Relaxed crystal structures

PtTe (R-3m), relaxed in r2SCAN+D4:
{"group": "R-3m", "cell": {"a": 3.983, "c": 20.909}, "sites": [["Pt", "6c", 0, 0, 0.3731], ["Te", "6c", 0, 0, 0.2358]]}

Pt2Te3 (Pmmn), relaxed in r2SCAN+D4:
{"group": "Pmmn", "origin": 2, "cell": {"a": 6.765, "b": 6.035, "c": 7.037}, "sites": [["Pt", "4c", 0, 0, 0], ["Te", "2a", 0.25, 0.25, 0.2015], ["Te", "4e", 0.25, 0.4944, 0.7166]]}

PtTe4 (C2/m), relaxed in r2SCAN+D4:
{"group": "C2/m", "cell": {"a": 10.954, "b": 4.076, "c": 7.021, "beta": 95.89}, "sites": [["Pt", "2a", 0, 0, 0], ["Te", "4i", 0.8533, 0, 0.2857], ["Te", "4i", 0.6037, 0, 0.2138]]}

PtTe2 (Pbca), relaxed in r2SCAN+D4:
{"group": "Pbca", "cell": {"a": 6.153, "b": 6.381, "c": 8.695}, "sites": [["Pt", "4a", 0, 0, 0], ["Te", "8c", 0.1208, 0.1312, 0.4043]]}

PtTe5 (P2/m), relaxed in r2SCAN+D4:
{"group": "P2/m", "cell": {"a": 8.3, "b": 4.119, "c": 5.155, "beta": 91.02}, "sites": [["Pt", "1a", 0, 0, 0], ["Te", "1e", 0.5, 0.5, 0], ["Te", "2m", 0.2877, 0, 0.2583], ["Te", "2n", 0.114, 0.5, 0.7092]]}

PtTe5 (C2/m), relaxed in r2SCAN+D4:
{"group": "C2/m", "cell": {"a": 14.209, "b": 4.068, "c": 7.835, "beta": 129.94}, "sites": [["Pt", "2a", 0, 0, 0], ["Te", "2d", 0, 0.5, 0.5], ["Te", "4i", 0.1617, 0, 0.4644], ["Te", "4i", 0.3753, 0, 0.0045]]}
